Relaxed structures: Pnnm PtO2(010) on Pnma CaSnO3(100)

3 cells of PtO2(010) on 1 of CaSnO3(100), with [101] along [001]; the film is strained by +1.9% and +0.1% in the plane and −0.7% along its normal. The learned potential PET-MAD placed the film on the substrate, for up to three pairs of terminations. DFT then relaxed up to 6 Å on each side of the interface, with the rest of the substrate held and the rest of the film rigid, and the same atoms of each slab alone.

The interface (14 Ca, 102 O, 30 Pt and 14 Sn atoms), relaxed in r2SCAN+rVV10:
160
Lattice="5.5101 0 0 0 7.8854 0 0 0 56" pbc="T T F"
O 3.823 0.141 7.055
O 3.823 3.803 7.054
O 0.665 1.971 7.713
Ca 2.985 5.915 7.69
Sn 5.473 0.09 8.099
Ca 2.873 1.973 8.075
Sn 5.473 3.852 8.098
O 5.249 5.913 8.14
O 1.73 4.329 9.043
O 1.729 7.498 9.044
O 4.532 0.382 9.855
O 4.531 3.558 9.853
Ca 0.1 5.914 10.542
O 2.195 1.971 10.565
Sn 2.762 0.019 10.814
Sn 2.761 3.922 10.814
O 3.309 5.913 10.979
Ca 5.467 1.971 11.209
O 1.115 4.371 11.984
O 1.115 7.458 11.985
O 3.842 0.425 12.538
O 3.842 3.517 12.538
Ca 2.678 5.914 13.373
O 0.57 1.971 13.462
Sn 0 0 13.679
Sn 0 3.943 13.679
O 4.94 5.914 13.897
Ca 2.832 1.971 13.985
O 1.668 4.368 14.82
O 1.668 7.46 14.82
O 4.423 0.425 15.38
O 4.423 3.517 15.38
Ca 0.077 5.914 16.215
O 2.185 1.971 16.303
Sn 2.755 0 16.521
Sn 2.755 3.943 16.521
O 3.325 5.914 16.738
Ca 5.433 1.971 16.827
O 1.087 4.368 17.662
O 1.087 7.46 17.662
O 3.842 0.425 18.221
O 3.842 3.517 18.221
O 0.57 1.971 19.145
Ca 2.678 5.914 19.056
Sn 0 0 19.362
Sn 0 3.943 19.362
O 4.94 5.914 19.58
Ca 2.832 1.971 19.668
O 1.668 4.368 20.503
O 1.668 7.46 20.503
O 4.398 0.45 21.011
O 4.426 3.547 21.064
Ca 0.096 5.856 21.898
O 2.224 1.983 22.008
Sn 2.756 3.969 22.226
Sn 2.779 7.877 22.183
O 3.357 5.918 22.344
Ca 5.433 1.959 22.394
O 1.121 7.378 23.281
O 1.162 4.424 23.492
O 3.878 0.335 23.883
O 3.816 3.642 23.934
O 0.425 1.937 24.527
Ca 2.783 6.045 24.711
Sn 0.108 7.866 24.97
Sn 5.469 3.908 25.116
Ca 2.647 2.051 25.226
O 4.974 5.897 25.388
O 2.11 0.032 25.913
O 1.089 3.188 26.637
O 3.978 3.239 26.668
O 1.902 5.613 26.823
O 5.324 0.337 26.963
Pt 1.518 7.377 27.736
Pt 5.316 2.219 27.806
Pt 3.448 4.851 27.822
O 1.194 1.217 28.824
O 4.934 3.897 28.843
O 3.036 6.54 28.785
O 3.942 1.234 28.942
O 2.147 3.861 28.961
O 0.305 6.488 29.046
Pt 2.52 2.165 30.005
Pt 0.699 4.807 30.045
Pt 4.337 7.435 30.017
O 2.89 0.491 31.055
O 1.087 3.106 31.069
O 4.745 5.739 31.075
O 0.141 0.477 31.207
O 3.827 3.108 31.196
O 2.008 5.751 31.206
Pt 5.28 2.172 32.243
Pt 3.443 4.8 32.248
Pt 1.603 7.434 32.244
O 1.231 1.243 33.268
O 4.904 3.872 33.268
O 3.068 6.5 33.268
O 3.985 1.243 33.453
O 2.148 3.871 33.453
O 0.312 6.5 33.453
Pt 2.517 2.163 34.484
Pt 0.68 4.792 34.484
Pt 4.353 7.42 34.484
O 2.88 0.451 35.51
O 1.043 3.079 35.51
O 4.716 5.708 35.51
O 0.126 0.452 35.699
O 3.8 3.081 35.699
O 1.963 5.709 35.699
Pt 5.27 2.161 36.729
Pt 3.433 4.789 36.729
Pt 1.597 7.418 36.729
O 1.231 1.243 37.76
O 4.904 3.872 37.76
O 3.068 6.5 37.76
O 3.985 1.243 37.944
O 2.148 3.871 37.944
O 0.312 6.5 37.944
Pt 2.517 2.163 38.975
Pt 0.68 4.792 38.975
Pt 4.353 7.42 38.975
O 2.88 0.451 40.001
O 1.043 3.079 40.001
O 4.716 5.708 40.001
O 0.126 0.452 40.191
O 3.8 3.081 40.191
O 1.963 5.709 40.191
Pt 5.27 2.161 41.221
Pt 3.433 4.789 41.221
Pt 1.597 7.418 41.221
O 1.231 1.243 42.251
O 4.904 3.872 42.251
O 3.068 6.5 42.251
O 3.985 1.243 42.436
O 2.148 3.871 42.436
O 0.312 6.5 42.436
Pt 2.517 2.163 43.467
Pt 0.68 4.792 43.467
Pt 4.353 7.42 43.467
O 2.888 0.462 44.501
O 1.051 3.091 44.501
O 4.724 5.719 44.501
O 0.148 0.475 44.631
O 3.822 3.104 44.631
O 1.985 5.732 44.631
Pt 5.261 2.16 45.687
Pt 3.424 4.788 45.687
Pt 1.587 7.417 45.687
O 1.158 1.191 46.823
O 3.954 1.226 46.821
O 4.832 3.819 46.823
O 2.117 3.855 46.821
O 2.995 6.448 46.823
O 0.281 6.483 46.821
Pt 2.536 2.19 47.878
Pt 0.699 4.819 47.878
Pt 4.373 7.447 47.878
O 3.071 0.605 48.942
O 1.234 3.233 48.942
O 4.908 5.862 48.942

The strained slab of Pnnm PtO2(010) alone (60 O and 30 Pt atoms), relaxed in r2SCAN+rVV10:
90
Lattice="5.5101 0 0 0 7.8854 0 0 0 35.84" pbc="T T F"
O 0.348 0.662 6.787
O 4.021 3.291 6.787
O 2.184 5.918 6.787
Pt 5.274 2.224 7.866
Pt 3.437 4.853 7.866
Pt 1.6 7.481 7.866
O 1.181 1.255 8.929
O 4.854 3.883 8.929
O 3.018 6.512 8.929
O 3.923 1.219 8.986
O 2.087 3.847 8.986
O 0.25 6.476 8.986
Pt 2.494 2.174 10.087
Pt 0.658 4.803 10.086
Pt 4.331 7.431 10.086
O 2.896 0.491 11.133
O 1.059 3.12 11.133
O 4.732 5.748 11.133
O 0.136 0.486 11.269
O 3.81 3.115 11.269
O 1.973 5.743 11.269
Pt 5.266 2.182 12.307
Pt 3.43 4.81 12.307
Pt 1.593 7.439 12.307
O 1.218 1.251 13.33
O 4.892 3.88 13.33
O 3.055 6.508 13.33
O 3.972 1.251 13.515
O 2.136 3.879 13.515
O 0.299 6.508 13.515
Pt 2.504 2.171 14.546
Pt 0.667 4.8 14.546
Pt 4.34 7.428 14.546
O 2.867 0.459 15.572
O 1.03 3.087 15.572
O 4.704 5.716 15.572
O 0.113 0.46 15.761
O 3.787 3.089 15.761
O 1.95 5.717 15.761
Pt 5.257 2.169 16.791
Pt 3.421 4.798 16.791
Pt 1.584 7.426 16.791
O 1.218 1.251 17.822
O 4.892 3.88 17.822
O 3.055 6.508 17.822
O 3.972 1.251 18.006
O 2.136 3.879 18.006
O 0.299 6.508 18.006
Pt 2.504 2.171 19.037
Pt 0.667 4.8 19.037
Pt 4.34 7.428 19.037
O 2.867 0.459 20.063
O 1.03 3.087 20.063
O 4.704 5.716 20.063
O 0.113 0.46 20.253
O 3.787 3.089 20.253
O 1.95 5.717 20.253
Pt 5.257 2.169 21.283
Pt 3.421 4.798 21.283
Pt 1.584 7.426 21.283
O 1.218 1.251 22.313
O 4.892 3.88 22.313
O 3.055 6.508 22.313
O 3.972 1.251 22.498
O 2.136 3.879 22.498
O 0.299 6.508 22.498
Pt 2.504 2.171 23.529
Pt 0.667 4.8 23.529
Pt 4.34 7.428 23.529
O 2.875 0.471 24.563
O 1.038 3.099 24.563
O 4.712 5.728 24.563
O 0.136 0.483 24.694
O 3.809 3.112 24.694
O 1.972 5.74 24.694
Pt 5.248 2.168 25.75
Pt 3.411 4.796 25.75
Pt 1.575 7.425 25.75
O 1.145 1.199 26.885
O 3.941 1.235 26.883
O 4.819 3.828 26.885
O 2.104 3.863 26.883
O 0.268 6.492 26.883
O 2.982 6.456 26.885
Pt 2.523 2.199 27.941
Pt 0.686 4.827 27.941
Pt 4.36 7.455 27.941
O 3.058 0.613 29.004
O 1.222 3.241 29.004
O 4.895 5.87 29.004
